Relaxed structures: AuIr on amorphous Al2O3

The learned potential PET-MAD made the oxide and the electrode by melting and quenching. DFT then relaxed the atoms toward forces of 0.1 eV/Å.

A periodic stack of oxide and electrode (Al58Au39Ir39O87), relaxed in r2SCAN:
223
Lattice="10.5 0 0 0 10.5 0 0 0 27.6429" pbc="T T T"
Al 9.794 4.03 0.314
O 1.814 6.638 0.423
O 6.845 6.394 0.59
Al 0.168 7.048 0.586
O 1.081 3.924 0.954
O 4.216 2.399 1.109
O 8.98 2.6 1.129
O 4.034 5.307 1.116
O 9.732 5.644 1.218
O 6.596 0.906 1.345
O 6.442 3.934 1.307
O 2.394 10.281 1.266
Al 4.812 0.592 1.392
Al 9.846 1.057 1.505
Al 7.302 2.459 1.688
Al 7.18 9.702 1.661
Al 2.722 6.252 1.836
O 0.17 8.39 1.797
O 5.397 9.322 1.848
Al 4.773 3.877 1.928
O 0.764 1.739 2.219
Al 1.719 9.045 2.325
O 8.859 10.301 2.3
Al 6.865 6.592 2.357
O 7.69 8.153 2.543
O 2.99 7.874 2.574
Al 1.237 3.564 2.674
Al 2.329 1.047 2.779
Al 9.443 5.418 2.954
O 4.094 0.71 3.082
Al 4.631 8.354 3.129
Al 9.327 8.596 3.065
O 1.987 5.335 3.176
O 7.734 5.302 3.212
O 5.385 6.764 3.289
O 7.303 2.554 3.408
O 2.53 2.701 3.519
O 10.208 3.957 3.534
O 5.189 4.145 3.623
O 9.786 6.904 3.692
O 1.458 10.181 3.679
Al 6.972 4.121 4.336
Al 4.756 0.487 4.744
Al 4.764 5.512 4.737
O 4.693 9.211 4.664
O 9.53 1.277 4.756
Al 7.771 1.64 4.846
O 9.732 9.013 4.789
Al 2.201 5.822 4.933
Al 9.928 3.016 5.038
Al 0.209 10.444 5.008
O 3.611 6.884 5.145
O 6.353 0.835 5.262
Al 2.713 2.891 5.267
Al 9.828 7.301 5.425
O 8.238 3.327 5.49
O 3.316 4.514 5.468
O 6.271 5.21 5.626
O 1.016 3.098 5.71
O 3.486 1.352 5.761
O 0.854 6.492 5.76
Al 4.332 8.222 6.114
O 8.532 6.807 6.391
O 0.983 0.152 6.481
Al 6.948 6.356 6.852
O 5.649 7.496 6.936
Al 2.59 0.279 6.987
O 3.458 9.319 7.088
Au 0.589 3.415 7.841
Au 1.504 6.257 7.847
Au 7.282 3.696 8.749
Au 7.611 0.993 8.848
Au 2.336 1.61 9.146
Au 5.035 1.455 9.213
Au 4.444 6.797 9.196
Au 9.725 6.875 9.318
Au 6.534 8.999 9.415
Au 7.096 6.251 9.519
Au 4.742 4.111 9.583
Au 10.133 1.525 9.657
Au 3.856 9.473 9.666
Au 2.033 4.366 9.921
Au 9.172 9.479 9.895
Au 9.753 4.202 10.021
Au 1.905 7.281 10.189
Au 1.28 9.9 10.532
Au 7.755 2.443 11.239
Au 3.492 1.195 11.647
Ir 3.652 5.72 11.684
Au 6.045 0.028 11.818
Ir 8.84 5.852 11.89
Ir 7.464 8.019 11.876
Ir 4.731 8.105 11.924
Ir 10.216 7.915 12.002
Au 1.13 2.76 12.064
Ir 5.208 3.517 12.246
Ir 0.953 5.603 12.294
Ir 6.134 5.896 12.534
Ir 2.216 8.021 12.775
Au 8.786 10.171 12.789
Au 1.146 0.103 13.238
Ir 7.778 4.119 13.442
Ir 6.837 1.765 13.71
Ir 9.463 2.108 13.658
Ir 3.004 4.278 13.681
Ir 3.808 9.811 13.775
Ir 4.185 1.936 14.099
Ir 4.136 6.657 14.14
Ir 6.099 8.525 14.142
Ir 8.066 6.744 14.204
Ir 10.208 4.528 14.341
Ir 10.22 8.285 14.457
Ir 1.525 6.349 14.713
Ir 5.47 4.2 14.755
Ir 1.41 2.493 14.851
Ir 8.281 0.408 15.449
Ir 5.65 0.244 15.458
Au 0.412 0.204 15.933
Ir 3.075 0.585 15.998
Ir 7.844 4.745 15.994
Ir 5.989 6.632 16.047
Ir 4.127 8.542 15.965
Ir 9.496 2.688 16.133
Ir 8.029 8.49 16.057
Ir 6.864 2.387 16.245
Ir 9.79 6.415 16.198
Ir 3.489 3.26 16.262
Ir 1.167 4.443 16.535
Ir 3.373 6.035 16.531
Au 1.507 8.263 16.699
Ir 5.572 4.4 17.436
Ir 4.95 1.505 17.646
Au 6.003 9.322 17.932
Au 8.409 0.006 18.237
Au 9.246 4.868 18.513
Au 9.179 7.808 18.543
Au 3.295 9.758 18.484
Ir 3.043 4.427 18.586
Au 2.344 1.851 18.71
Au 10.178 2.205 18.702
Au 1.036 6.314 18.696
Au 6.592 6.619 18.655
Au 0.569 10.01 18.675
Au 7.469 2.678 18.822
Au 3.739 7.074 18.942
Au 4.959 2.845 19.905
O 2.6 4.308 20.602
Al 8.468 5.038 20.936
O 6.876 5.79 20.867
O 3.566 9.247 20.853
O 6.625 0.254 21.148
Al 1.564 2.959 21.111
Al 2.297 5.923 21.238
O 9.155 8.737 21.211
O 8.13 3.308 21.406
O 0.126 3.98 21.445
O 1.389 7.503 21.48
Al 5.044 9.905 21.477
O 6.046 8.371 21.604
Al 7.607 9.31 21.632
O 0.468 1.543 21.663
Al 5.659 6.641 21.746
Al 7.013 1.918 21.77
O 3.935 6.304 21.858
O 9.434 6.069 22.112
Al 10.204 7.69 22.093
Al 9.603 2.576 22.192
Al 2.625 8.628 22.194
O 5.532 2.604 22.315
O 2.595 2.392 22.612
O 8.433 1.267 22.769
O 4.462 0.082 22.952
Al 1.494 1.057 22.996
O 1.751 5.416 22.969
O 1.59 9.814 22.967
Al 0.043 4.97 23.08
Al 4.157 2.765 23.367
O 7.61 9.265 23.427
O 6.095 6.519 23.533
O 9.989 3.397 23.721
Al 3.253 5.99 23.711
O 3.214 7.852 23.681
O 4.356 4.486 23.86
O 10.397 8.01 23.914
Al 8.28 0.267 24.223
Al 6.532 8.116 24.201
O 7.306 3.854 24.512
Al 5.949 4.988 24.459
Al 5.034 0.239 24.555
O 0.728 0.879 24.587
Al 0.771 9.508 24.559
O 9.769 5.583 24.755
O 6.688 0.764 24.858
O 4.285 1.847 24.952
O 5.198 8.997 25.003
Al 9.145 3.943 25.196
Al 9.359 7.21 25.18
O 9.413 9.839 25.266
O 8.8 1.934 25.525
Al 7.091 2.349 25.457
O 3.119 6.3 25.481
O 7.554 7.495 25.54
Al 3.606 8.071 25.474
O 2.207 9.313 25.875
Al 10.489 1.513 26.085
O 5.661 5.344 26.177
O 0.139 3.389 26.391
O 3.358 3.854 26.666
Al 4.422 2.342 26.795
O 6.125 2.853 26.767
O 8.433 4.431 26.85
O 9.906 7.801 26.822
O 1.746 1.559 26.873
Al 3.989 5.684 26.89
Al 9.103 9.422 26.944
O 4.634 7.553 26.985
Al 1.792 3.301 27.127
Al 6.44 7.679 27.062
Al 2.585 0.041 27.157
O 4.3 0.499 27.206
Al 6.779 4.688 27.39
O 10.001 0.358 27.512
O 7.486 9.124 27.606

A periodic stack of oxide and electrode (Al58Au39Ir39O87), relaxed in r2SCAN:
223
Lattice="10.5 0 0 0 10.5 0 0 0 28.2489" pbc="T T T"
Al 8.712 9.113 0.022
Al 0.518 0.762 0.116
O 6.234 3.841 0.231
O 3.55 4.607 0.409
O 8.972 4.968 0.368
Al 2.813 6.316 0.391
O 4.114 1.696 0.507
Al 5.87 2.148 0.55
O 6.269 6.322 0.504
Al 2.931 2.988 0.837
Al 3.657 10.444 0.834
O 1.872 10.25 0.925
Al 7.326 5.029 1.109
O 1.138 6.364 1.068
Al 1.195 8.409 1.135
Al 5.729 7.976 1.234
O 9.902 8.665 1.335
Al 10.149 5.632 1.539
O 4.046 7.117 1.561
O 10.309 1.44 1.697
O 5.036 9.805 1.768
O 6.247 1.791 2.211
O 8.956 6.571 2.425
O 2.422 2.796 2.532
O 8.123 10.111 2.46
O 0.251 4.414 2.631
Al 0.626 2.694 2.651
O 6.725 7.955 2.66
Al 6.389 0.057 2.765
O 7.41 4.486 2.759
O 1.973 8.221 2.752
Al 8.585 8.365 2.823
Al 9.331 0.785 3.213
Al 3.318 7.01 3.207
Al 6.694 3.046 3.577
O 2.716 5.389 3.623
Al 8.121 5.848 3.886
O 7.959 1.761 3.988
O 0.008 1.913 4.071
O 4.911 3.312 4.104
Al 3.1 3.576 4.099
O 10.168 9.771 4.142
Al 0.852 5.287 4.235
Al 1.095 8.716 4.175
O 6.064 9.888 4.342
Al 6.202 7.985 4.444
O 4.305 7.75 4.507
O 8.321 7.746 4.519
O 6.439 6.155 4.627
O 9.559 5.222 4.773
O 0.949 7.048 4.84
O 1.493 3.805 5.059
O 2.205 9.552 5.233
O 7.154 3.663 5.335
O 3.348 2.051 5.573
Al 0.441 2.491 5.668
Al 7.95 2.039 5.813
Al 4.965 2.757 5.889
Al 3.495 8.502 5.915
Al 6.436 5.126 6.049
Al 10.036 10.169 6.022
Al 6.051 10.225 6.088
O 8.493 0.384 6.223
Al 2.705 0.541 6.263
O 0.865 0.891 6.316
O 6.182 1.502 6.25
Al 8.248 7.73 6.319
O 6.642 8.505 6.32
O 9.439 3.056 6.437
Al 9.352 4.853 6.523
O 4.287 9.977 6.502
O 9.942 8.43 6.63
O 5.024 4.336 6.709
Al 0.838 7.156 6.68
O 7.923 5.963 6.754
O 2.524 7.533 6.979
O 0.182 5.676 7.266
Au 2.458 0.711 8.91
Au 4.845 4.703 8.977
Au 10.482 9.851 9.097
Au 2.372 3.397 9.206
Au 3.261 7.248 9.151
Au 6.118 7.163 9.346
Au 7.615 4.494 9.41
Au 7.677 1.768 9.456
Au 4.888 1.949 9.459
Au 10.432 2.01 9.495
Au 7.764 9.495 9.614
Au 4.726 9.572 9.819
Ir 10.395 4.733 9.872
Ir 0.547 7.177 10.058
Ir 8.632 6.835 10.304
Ir 2.05 9.261 10.804
Ir 2.318 5.476 11.003
Ir 5.016 5.655 11.451
Ir 9.891 8.916 11.576
Au 6.238 0.528 11.652
Ir 6.299 3.244 11.683
Ir 8.945 3.424 11.685
Ir 3.531 0.769 11.792
Ir 8.895 0.78 11.835
Ir 1.03 3.373 11.789
Ir 3.711 3.357 11.867
Ir 3.553 7.673 11.91
Ir 0.978 0.713 11.971
Au 6.993 8.248 11.969
Ir 7.526 5.499 12.233
Ir 0.955 7.017 12.605
Ir 10.121 4.873 13.487
Ir 2.275 2.189 13.75
Ir 7.576 2.244 13.74
Ir 10.116 2.262 13.716
Ir 5.302 4.49 13.742
Ir 2.466 4.892 13.71
Ir 5.39 7.019 13.687
Ir 4.919 1.921 13.773
Au 5.093 9.677 13.833
Au 8.992 7.421 13.874
Au 7.743 10.034 14.015
Au 2.495 10.066 14.113
Ir 2.866 7.439 14.25
Au 10.364 9.9 14.152
Ir 7.854 4.806 14.751
Ir 0.802 6.303 15.266
Ir 0.901 3.695 15.509
Ir 3.608 3.41 15.603
Ir 6.176 3.12 15.858
Au 6.916 8.128 15.929
Ir 8.81 2.785 16.028
Ir 5.735 5.768 16.012
Au 3.945 0.803 16.224
Au 0.653 1.087 16.288
Ir 3.277 5.903 16.304
Au 1.395 8.748 16.346
Au 6.765 0.455 16.354
Au 4.196 8.534 16.415
Ir 9.111 6.465 16.538
Au 9.255 9.323 16.664
Ir 7.593 4.545 17.546
Ir 2.211 4.058 17.741
Ir 10.131 4.361 17.673
Ir 1.136 6.347 17.819
Au 8.87 1.116 18.218
Au 4.869 4.453 18.255
Au 2.211 10.292 18.446
Au 5.55 7.19 18.537
Au 6.349 2.007 18.625
Au 5.181 9.976 18.661
Au 3.647 2.031 18.83
Au 0.795 2.085 18.883
Au 0.052 8.489 19.099
Au 7.801 9.054 19.063
Au 8.746 6.373 19.253
Au 2.771 7.729 19.302
Au 7.056 4.286 20.062
O 0.401 2.837 21.02
O 3.462 9.002 21.207
O 6.447 7.422 21.538
O 1.557 5.456 21.667
O 0.577 10.344 21.808
Al 10.28 1.474 21.866
O 5.965 3.912 21.942
Al 4.835 8.164 21.89
Al 5.975 5.663 22.046
Al 2.092 9.541 22.134
O 4.322 6.344 22.153
Al 0.445 6.712 22.193
O 9.502 7.764 22.196
O 8.854 0.631 22.384
Al 0.581 3.926 22.444
Al 3.054 5.179 22.727
Al 7.781 7.517 22.688
O 1.586 7.947 22.818
Al 9.559 9.564 22.821
O 6.629 1.307 23.096
O 2.202 3.6 23.121
O 5.228 9.365 23.148
O 9.93 2.66 23.288
Al 5.714 2.796 23.385
O 10.38 5.455 23.425
O 7.093 6.056 23.492
O 7.927 8.998 23.573
Al 8.281 1.932 23.682
O 2.493 10.413 23.675
O 4.462 4.149 23.899
Al 6.786 10.271 23.997
O 4.354 1.612 24.197
O 7.224 3.348 24.337
Al 4.2 10.244 24.308
Al 3.114 2.823 24.408
O 2.893 6.035 24.371
Al 2.154 7.59 24.421
O 10.443 9.761 24.385
Al 1.248 0.355 24.913
Al 7.165 4.986 24.908
O 8.113 0.772 25.1
Al 10.325 5.798 25.133
O 1.619 2.021 25.199
O 3.287 8.665 25.218
Al 4.068 5.162 25.381
O 0.67 7.349 25.358
O 5.689 10.06 25.441
O 8.671 5.405 25.746
O 3.125 3.792 26.016
O 5.754 5.137 26.038
Al 10.414 8.894 25.959
O 0.478 4.654 26.38
Al 1.518 3.225 26.48
O 0.973 10.261 26.594
Al 8.296 1.267 26.762
O 9.174 2.703 26.895
Al 3.46 8.242 26.878
O 9.182 8.222 26.887
Al 9.317 4.355 27.022
O 3.931 6.47 27.045
Al 5.961 10.025 27.152
O 6.644 1.127 27.568
O 4.3 9.585 27.622
Al 5.208 5.231 27.8
O 9.271 0.249 27.854
O 2.163 7.95 27.955
O 1.508 2.438 28.077
O 6.882 8.94 28.238

A periodic stack of oxide and electrode (Al58Au39Ir39O87), relaxed in r2SCAN:
223
Lattice="10.5 0 0 0 10.5 0 0 0 28.0339" pbc="T T T"
O 4.485 1.871 0.027
O 6.695 3.414 0.038
O 10.111 6.827 0.189
Al 5.689 8.088 0.311
O 5.811 9.804 0.256
Al 5.021 3.556 0.394
O 0.269 1.112 0.648
O 7.43 7.593 0.685
Al 0.511 2.878 0.803
Al 2.341 4.812 0.943
Al 5.613 0.791 1.031
O 4.236 7.802 1.249
O 0.438 9.008 1.241
Al 7.778 3.001 1.33
O 7.316 1.235 1.596
O 2.135 3.123 1.592
O 9.525 3.37 1.634
Al 0.249 7.293 1.936
O 1.615 6.063 1.954
Al 0.675 0.057 2.076
O 4.71 3.657 2.179
Al 7.617 7.206 2.408
O 4.638 1.003 2.522
O 7.426 4.222 2.538
O 9.187 6.39 2.59
Al 3.353 2.401 2.67
O 6.005 6.501 2.723
Al 8.021 0.081 2.798
O 2.192 0.534 2.77
Al 4.401 7.332 2.899
Al 5.841 4.734 3.042
O 9.77 0.166 3.113
Al 9.309 4.59 3.101
O 7.529 8.851 3.148
Al 3.66 10.383 3.477
O 0.549 4.504 3.778
Al 1.698 5.908 3.822
O 3.53 6.051 3.752
O 0.802 7.541 3.796
O 4.217 8.772 3.989
O 7.673 0.778 4.329
O 2.938 3.026 4.294
O 8.595 4.292 4.711
O 5.694 4.827 4.773
Al 9.646 0.499 4.958
O 10.314 2.142 4.981
Al 7.565 8.586 4.991
O 3.686 0.625 5.051
Al 1.18 3.338 5.11
O 7.522 6.905 5.202
Al 0.216 8.344 5.297
O 9.144 9.237 5.361
Al 7.303 5.229 5.465
Al 4.037 5.452 5.492
O 0.916 10.026 5.498
O 2.149 5.278 5.629
Al 3.846 2.379 5.75
O 6.27 9.537 5.842
Al 6.853 0.797 5.858
Al 4.595 8.78 5.855
Al 9.064 3.142 6.014
Al 2.355 0.236 6.208
O 4.497 7.05 6.18
O 5.587 1.942 6.255
O 8.432 1.44 6.515
O 2.195 2.008 6.507
O 0.064 4.044 6.538
O 0.339 7.169 6.549
O 4.269 3.986 6.628
O 7.425 4.086 6.848
Al 0.884 5.583 6.881
O 3.471 9.593 7.003
Al 5.844 3.398 7.331
Au 0.138 9.632 8.077
Au 4.85 7.064 8.385
Au 1.069 2.104 8.474
Au 8.629 1.046 8.776
Au 2.942 4.744 9.07
Au 8.117 8.772 9.092
Ir 3.953 9.84 9.122
Au 0.318 4.698 9.337
Au 2.241 7.762 9.259
Au 6.091 1.87 9.466
Au 8.216 3.8 9.533
Au 5.622 4.604 9.704
Au 3.474 2.061 9.857
Ir 1.588 10.46 10.192
Ir 6.334 7.201 10.504
Ir 10.489 8.488 10.474
Au 8.848 6.275 10.614
Ir 6.034 9.782 10.553
Ir 10.238 2.111 10.72
Ir 3.821 6.497 11.025
Ir 7.951 0.927 11.422
Ir 1.147 6.279 11.368
Ir 3.722 10.388 11.619
Au 3.42 3.954 12.033
Ir 8.063 8.776 11.985
Ir 10.323 0.004 12.158
Ir 8.631 3.464 12.221
Ir 1.843 1.66 12.269
Ir 0.639 3.959 12.31
Au 5.955 2.745 12.421
Ir 5.074 8.196 12.52
Au 5.933 5.48 12.594
Ir 2.656 7.469 13.025
Ir 0.101 8.015 12.964
Ir 6.115 0.052 13.07
Au 8.494 6.139 13.367
Ir 2.01 9.889 13.588
Ir 3.931 1.351 13.94
Ir 8.076 1.663 13.936
Ir 1.02 5.786 14.164
Ir 9.077 9.665 14.255
Ir 6.835 8.33 14.431
Ir 0.262 1.289 14.498
Ir 1.912 3.343 14.482
Au 4.699 3.973 14.592
Au 9.465 3.856 14.815
Ir 4.465 6.85 14.804
Ir 4.466 9.48 14.921
Ir 10.035 7.529 15.454
Ir 6.164 0.881 15.569
Ir 2.163 8.064 15.593
Ir 2.495 0.433 15.912
Ir 2.678 5.404 16.046
Au 7.732 6.241 16.085
Au 7.05 3.37 16.165
Ir 8.838 1.221 16.349
Ir 0.199 9.826 16.293
Ir 7.968 9.313 16.536
Ir 5.643 8.133 16.759
Au 3.608 2.814 16.931
Au 0.781 2.564 16.957
Au 10.442 5.232 16.961
Au 5.272 5.326 16.971
Ir 4.497 10.401 17.398
Au 3.284 7.444 18.089
Au 0.513 7.734 18.128
Au 6.908 0.83 18.39
Au 7.886 4.824 18.539
Au 1.936 10.097 18.512
Au 2.254 4.744 18.595
Au 8.213 7.627 18.708
Au 9.25 2.334 18.774
Au 9.552 10.108 18.834
Au 5.674 3.312 19.058
Au 5.761 8.871 19.264
Au 3.78 1.43 19.39
Au 5.417 6.101 19.538
Au 10.046 5.703 19.793
O 8.786 2.47 21.011
Al 7.258 3.273 20.995
O 2.073 4.463 21.029
O 1.034 7.161 21.166
O 3.923 6.975 21.317
O 5.328 9.653 21.299
Al 2.403 6.118 21.443
O 0.827 1.737 21.7
Al 8.792 6.03 21.906
Al 4.092 8.609 21.948
O 2.535 9.569 21.86
O 10.223 9.901 21.877
Al 9.565 1.231 22.013
O 7.441 4.818 21.959
Al 0.98 8.681 21.952
O 6.142 2.223 22.109
Al 1.748 3.178 22.118
O 7.928 0.165 22.173
Al 6.222 0.367 22.168
O 3.245 2.043 22.155
O 8.279 7.635 22.194
Al 2.077 0.677 22.438
Al 8.745 9.193 22.67
Al 4.644 2.872 22.763
O 4.819 4.613 22.88
O 2.365 6.058 23.257
O 9.772 5.617 23.369
Al 6.526 4.853 23.465
O 4.282 8.098 23.643
O 5.48 0.076 23.745
O 9.602 1.825 23.712
O 0.742 8.243 23.675
Al 4.121 6.203 23.777
O 1.716 3.311 23.928
Al 0.777 6.494 23.917
O 1.475 0.453 24.072
O 5.971 6.265 24.306
O 9.056 9.484 24.406
O 4.624 2.673 24.573
O 7.666 4.051 24.563
Al 0.352 9.685 24.81
Al 8.493 2.475 24.904
Al 0.651 2.01 24.961
Al 4.796 9.178 25.002
Al 5.55 1.238 25.058
Al 3.062 3.542 25.123
Al 9.27 5.045 25.087
O 3.643 5.246 25.355
O 7.32 1.188 25.485
O 0.362 5.881 25.522
O 6.562 8.797 25.538
O 9.822 3.377 25.673
Al 6.665 7.005 25.706
Al 7.985 9.941 25.733
O 4.41 0.237 25.921
O 10.426 0.664 25.987
O 8.319 6.514 26.076
O 3.805 8.137 26.142
O 2.327 2.317 26.186
O 0.806 8.791 26.307
Al 3.895 6.269 26.838
Al 3.262 1.028 27.013
O 5.615 6.729 27.097
Al 2.377 8.547 27.072
Al 0.711 5.964 27.2
O 8.885 9.371 27.171
O 2.259 6.762 27.461
Al 8.743 7.618 27.524
Al 0.211 10.162 27.476
O 2.305 10.223 27.658
O 0.965 4.369 27.888
O 3.85 4.809 28.001

A periodic stack of oxide and electrode (Al58Au39Ir39O87), relaxed in r2SCAN:
223
Lattice="10.5 0 0 0 10.5 0 0 0 28.938" pbc="T T T"
O 4.382 2.593 0.122
O 7.753 9.356 0.106
Al 3.557 1.014 0.203
Al 9.197 5.046 0.389
O 5.501 7.285 0.356
O 4.817 10.13 0.532
O 8.652 3.311 0.637
Al 2.082 5.361 0.576
Al 5.984 2.964 0.727
Al 4.073 8.414 0.701
O 1.036 9.342 0.742
Al 9.641 9.334 0.658
O 0.363 4.958 0.945
O 9.678 0.562 0.975
O 6.912 1.48 0.952
O 8.039 6.117 0.958
Al 6.519 10.249 0.972
O 2.628 6.933 1.15
Al 1.063 0.604 1.421
Al 6.44 6.175 1.488
O 5.6 4.539 1.622
Al 8.696 1.836 1.711
O 2.907 1.061 2.002
O 2.482 4.339 2.055
O 9.373 8.413 2.127
O 0.295 2.239 2.397
Al 0.749 3.966 2.461
O 3.884 8.693 2.476
O 6.676 9.475 2.62
Al 4.123 4.49 2.71
Al 2.874 7.295 2.848
O 6.764 6.863 3.136
Al 7.912 8.252 3.132
O 0.732 10.307 3.188
O 7.998 1.719 3.282
O 4.128 6.128 3.348
Al 0.085 8.689 3.41
Al 3.588 1.685 3.523
Al 5.102 9.4 3.577
O 4.431 3.224 3.825
O 1.418 7.551 3.805
O 5.013 0.637 3.89
O 10.428 4.468 3.856
Al 0.583 1.372 3.965
Al 6.758 1.164 4.358
Al 5.475 6.686 4.402
O 2.115 2.144 4.499
O 9.127 8.343 4.486
O 5.111 8.277 4.861
O 10.102 1.054 5.343
O 2.228 5.312 5.362
O 5.811 5.295 5.391
O 7.342 10.373 5.388
Al 10.152 4.686 5.534
Al 1.51 6.867 5.548
O 6.482 2.412 5.571
Al 2.314 3.604 5.714
Al 5.234 3.641 5.91
O 10.333 6.402 5.992
Al 8.809 0.123 6.198
O 8.543 4.304 6.16
Al 9.121 7.693 6.158
O 0.649 3.439 6.428
O 1.763 8.299 6.459
O 3.729 3.242 6.588
Al 7.158 5.407 6.592
O 7.641 7.02 6.65
Al 7.648 2.89 6.824
Al 0.068 1.863 6.904
O 9.649 9.218 6.954
O 8.793 1.639 7.297
O 6.417 4.019 7.444
O 1.095 0.623 7.497
Al 0.922 9.384 7.476
Au 5.763 10.331 7.875
Au 3.619 6.798 9.29
Au 3.9 1.181 9.437
Au 0.815 6.752 9.465
Au 6.096 8.115 9.488
Au 0.999 4.028 9.56
Au 3.779 3.955 9.584
Au 1.114 1.295 9.809
Au 1.961 9.147 9.822
Au 8.659 9.328 9.895
Au 6.147 5.492 9.957
Au 8.821 4.1 10.146
Au 8.747 6.739 10.386
Au 6.198 0.16 10.535
Au 8.787 1.457 10.469
Au 6.221 2.857 10.548
Au 2.41 5.557 11.506
Au 3.828 8.038 11.727
Au 0.053 9.893 11.815
Au 2.963 0.393 11.937
Au 0.324 2.737 11.957
Au 3.952 3.02 12.294
Au 6.744 7.54 12.29
Au 7.313 4.782 12.508
Ir 10.044 5.577 12.65
Ir 7.801 10.018 12.716
Ir 5.263 9.96 13.033
Ir 7.498 2.112 13.062
Au 4.699 5.673 13.252
Ir 9.325 7.971 13.431
Ir 1.372 7.107 13.674
Ir 1.625 4.431 13.8
Ir 9.623 0.867 14.014
Ir 1.642 9.718 13.985
Ir 1.809 1.786 14.093
Ir 9.613 3.461 14.224
Ir 3.768 8.16 14.395
Ir 5.469 1.568 14.482
Ir 8.468 5.844 14.726
Ir 3.716 3.442 14.999
Ir 6.243 4.226 15.037
Ir 6.337 7.305 14.963
Ir 8.156 9.466 15.217
Ir 3.017 5.876 15.488
Ir 5.554 9.733 15.532
Ir 7.781 2.156 15.622
Ir 0.144 8.412 15.628
Ir 0.442 5.723 15.719
Ir 0.565 0.489 16.059
Ir 0.938 3.137 16.131
Ir 3.007 1.419 16.372
Ir 2.643 9.366 16.404
Ir 9.076 4.179 16.723
Ir 4.519 7.608 16.854
Ir 5.338 2.351 16.973
Ir 7.03 5.774 16.991
Ir 4.67 4.822 17.125
Ir 1.722 7.178 17.311
Ir 7.179 8.275 17.273
Ir 7.16 0.419 17.383
Ir 9.348 6.906 17.415
Ir 9.553 1.791 17.613
Ir 9.407 9.604 17.581
Ir 4.565 0.02 17.788
Au 1.888 2.783 18.7
Au 7.303 3.612 18.671
Au 1.195 0.081 18.779
Au 0.221 4.945 18.763
Au 2.84 5.523 19.15
Au 5.54 6.379 19.255
Au 3.281 8.352 19.328
Au 4.538 3.329 19.493
Au 0.439 7.982 19.483
Au 6.103 9.015 19.667
Au 6.364 1.286 19.798
Au 9.076 0.596 19.894
Au 3.48 0.595 20.146
O 8.913 5.459 20.929
Al 9.889 4.19 21.61
O 3.563 3.618 21.734
O 0.322 2.664 21.797
Al 9.711 6.713 21.811
O 0.133 8.202 21.844
O 9.054 0.237 22.076
Au 5.621 10.471 22.05
O 2.418 0.882 22.206
Al 2.151 2.606 22.203
O 0.445 5.42 22.389
O 6.226 5.423 22.432
O 8.526 3.333 22.592
Al 9.498 1.796 22.682
Al 4.643 4.586 22.701
O 8.351 7.589 22.724
Al 8.934 9.287 23.073
O 2.818 8.827 23.184
O 3.603 5.93 23.317
Al 1.137 8.367 23.266
Al 3.469 0.109 23.421
Al 7.206 4.198 23.357
Al 6.93 6.777 23.385
Al 1.865 5.346 23.556
O 1.885 3.557 23.701
O 5.679 3.406 23.804
O 5.702 7.839 24.013
Al 3.887 7.634 24.074
O 10.413 9.303 24.164
O 1.279 6.894 24.252
O 7.686 9.802 24.258
O 9.473 1.65 24.447
O 3.527 1.678 24.396
O 7.632 5.513 24.55
Al 6.041 9.508 24.923
O 4.286 9.813 24.873
Al 5.112 2.163 25.012
Al 2.609 3.118 25.284
Al 8.165 0.762 25.468
O 6.388 1.034 25.457
O 10.094 4.631 25.466
O 2.255 5.005 25.602
Al 10.11 2.853 25.655
Al 0.711 6.069 25.802
O 9.778 7.192 25.815
O 3.471 7.586 25.787
Al 10.21 8.955 25.889
O 1.239 2.211 26.12
Al 8.598 5.859 26.076
O 4.202 3.188 26.176
O 8.787 9.874 26.464
Al 3.896 9.268 26.607
O 8.723 2.222 26.654
O 5.701 8.831 26.711
O 1.145 9.639 26.716
Al 3.125 6.109 26.809
O 4.917 5.744 27.016
O 7.509 7.061 26.996
Al 1.761 0.796 27.128
O 3.485 0.437 27.251
O 1.436 6.71 27.368
Al 5.819 7.168 27.456
O 8.832 4.857 27.582
Al 8.233 8.573 27.568
Al 4.581 3.982 27.699
Al 8.073 3.284 27.856
O 6.375 3.611 28.038
O 3.193 8.482 28.119
O 3.041 4.812 28.191
O 9.903 8.294 28.151
Al 1.33 8.384 28.172
O 1.721 1.276 28.803
